Relaxed crystal structures

ZrAsS (Immm), relaxed in r2SCAN:
{"group": "Immm", "cell": {"a": 3.641, "b": 5.109, "c": 12.485}, "sites": [["Zr", "4i", 0, 0, 0.3612], ["As", "4g", 0, 0.2366, 0], ["S", "4j", 0.5, 0, 0.2123]]}

Zr2AsTe2 (R-3m), relaxed in r2SCAN:
{"group": "R-3m", "cell": {"a": 3.921, "c": 30.544}, "sites": [["As", "3a", 0, 0, 0], ["Zr", "6c", 0, 0, 0.3833], ["Te", "6c", 0, 0, 0.2235]]}

Zr2AsS2 (R-3m), relaxed in r2SCAN:
{"group": "R-3m", "cell": {"a": 3.747, "c": 27.889}, "sites": [["As", "3a", 0, 0, 0], ["Zr", "6c", 0, 0, 0.3927], ["S", "6c", 0, 0, 0.224]]}

ScZrS3 (P3m1), relaxed in r2SCAN:
{"group": "P3m1", "cell": {"a": 3.677, "c": 9.275}, "sites": [["S", "1a", 0, 0, 0.1], ["Sc", "1b", "1/3", "2/3", 0.2356], ["S", "1c", "2/3", "1/3", 0.418], ["Zr", "1a", 0, 0, 0.5932], ["S", "1b", "1/3", "2/3", 0.7458]]}

HgZr2TiS6 (R-3m), relaxed in r2SCAN:
{"group": "R-3m", "cell": {"a": 3.602, "c": 65.093}, "sites": [["Hg", "3a", 0, 0, 0], ["Ti", "3b", 0, 0, 0.5], ["Zr", "6c", 0, 0, 0.4081], ["S", "6c", 0, 0, 0.0519], ["S", "6c", 0, 0, 0.764], ["S", "6c", 0, 0, 0.1462]]}

HgZr2TiS6 (P3m1), relaxed in r2SCAN:
{"group": "P3m1", "cell": {"a": 3.606, "c": 21.241}, "sites": [["Hg", "1a", 0, 0, 0], ["S", "1b", "1/3", "2/3", 0.1461], ["Ti", "1a", 0, 0, 0.209], ["S", "1c", "2/3", "1/3", 0.2712], ["S", "1b", "1/3", "2/3", 0.4212], ["Zr", "1a", 0, 0, 0.4906], ["S", "1c", "2/3", "1/3", 0.5601], ["S", "1b", "1/3", "2/3", 0.7108], ["Zr", "1a", 0, 0, 0.7801], ["S", "1c", "2/3", "1/3", 0.8499]]}

HgZr2TiS6 (P-3m1), relaxed in r2SCAN:
{"group": "P-3m1", "cell": {"a": 3.609, "c": 41.479}, "sites": [["Hg", "2d", "1/3", "2/3", 0.0316], ["S", "2d", "2/3", "1/3", 0.1011], ["Ti", "2c", 0, 0, 0.1335], ["S", "2d", "1/3", "2/3", 0.1653], ["S", "2d", "2/3", "1/3", 0.242], ["Zr", "2c", 0, 0, 0.2775], ["S", "2d", "1/3", "2/3", 0.3131], ["S", "2d", "2/3", "1/3", 0.3903], ["Zr", "2c", 0, 0, 0.4259], ["S", "2d", "1/3", "2/3", 0.4614]]}

HgZr2TiS6 (P-3m1), relaxed in r2SCAN:
{"group": "P-3m1", "cell": {"a": 3.606, "c": 42.467}, "sites": [["Zr", "1a", 0, 0, 0], ["S", "2d", "2/3", "1/3", 0.0348], ["Hg", "2c", 0, 0, 0.1099], ["S", "2d", "1/3", "2/3", 0.1828], ["Ti", "2c", 0, 0, 0.2143], ["S", "2d", "2/3", "1/3", 0.2453], ["S", "2d", "1/3", "2/3", 0.3203], ["Zr", "2c", 0, 0, 0.3551], ["S", "2d", "2/3", "1/3", 0.3898], ["S", "2d", "1/3", "2/3", 0.4653], ["Zr", "1b", 0, 0, 0.5]]}
